Relaxed crystal structures

Ba2ThZrO6 (C2/m), relaxed in r2SCAN:
{"group": "I2/m", "cell": {"a": 6.201, "b": 6.152, "c": 8.672, "beta": 90.41}, "sites": [["Ba", "4i", 0.5071, 0, 0.2487], ["Th", "2a", 0, 0, 0], ["Zr", "2c", 0, 0, 0.5], ["O", "4i", 0.0732, 0, 0.2616], ["O", "8j", 0.2626, 0.2592, -0.0401]]}

Ba2AcTaO6 (C2/m), relaxed in r2SCAN:
{"group": "I2/m", "cell": {"a": 6.255, "b": 6.153, "c": 8.717, "beta": 91.39}, "sites": [["Ba", "4i", 0.511, 0, 0.2463], ["Ac", "2a", 0, 0, 0], ["Ta", "2c", 0, 0, 0.5], ["O", "4i", 0.0842, 0, 0.2792], ["O", "8j", 0.2804, 0.2711, -0.0481]]}

Ba2ThSnO6 (C2/m), relaxed in r2SCAN:
{"group": "I2/m", "cell": {"a": 6.153, "b": 6.11, "c": 8.629, "beta": 90.3}, "sites": [["Ba", "4i", 0.5041, 0, 0.2484], ["Th", "2a", 0, 0, 0], ["Sn", "2c", 0, 0, 0.5], ["O", "4i", 0.0585, 0, 0.2626], ["O", "8j", 0.2635, 0.2607, -0.0312]]}

Ba2HfSnO6 (P4/mmm), relaxed in r2SCAN:
{"group": "P4/mmm", "cell": {"a": 5.862, "c": 4.169}, "sites": [["Ba", "2e", 0, 0.5, 0.5], ["Sn", "1a", 0, 0, 0], ["Hf", "1c", 0.5, 0.5, 0], ["O", "1b", 0, 0, 0.5], ["O", "1d", 0.5, 0.5, 0.5], ["O", "4j", 0.2492, 0.2492, 0]]}

Ba2HfSnO6 (I4/mmm), relaxed in r2SCAN:
{"group": "I4/mmm", "cell": {"a": 5.868, "c": 16.637}, "sites": [["Ba", "4c", 0, 0.5, 0], ["Ba", "4d", 0, 0.5, 0.25], ["Sn", "4e", 0, 0, 0.1248], ["Hf", "4e", 0, 0, 0.3747], ["O", "2a", 0, 0, 0], ["O", "2b", 0, 0, 0.5], ["O", "4e", 0, 0, 0.2494], ["O", "16m", 0.2494, 0.2494, 0.125]]}

Ba2HfSnO6 (R-3m), relaxed in r2SCAN:
{"group": "R-3m", "cell": {"a": 5.874, "c": 28.778}, "sites": [["Ba", "3a", 0, 0, 0], ["Ba", "3b", 0, 0, 0.5], ["Ba", "6c", 0, 0, 0.2489], ["Sn", "6c", 0, 0, 0.125], ["Hf", "6c", 0, 0, 0.3752], ["O", "9e", 0.5, 0, 0], ["O", "9d", 0.5, 0, 0.5], ["O", "18h", 0.5008, 0.4992, 0.2497]]}
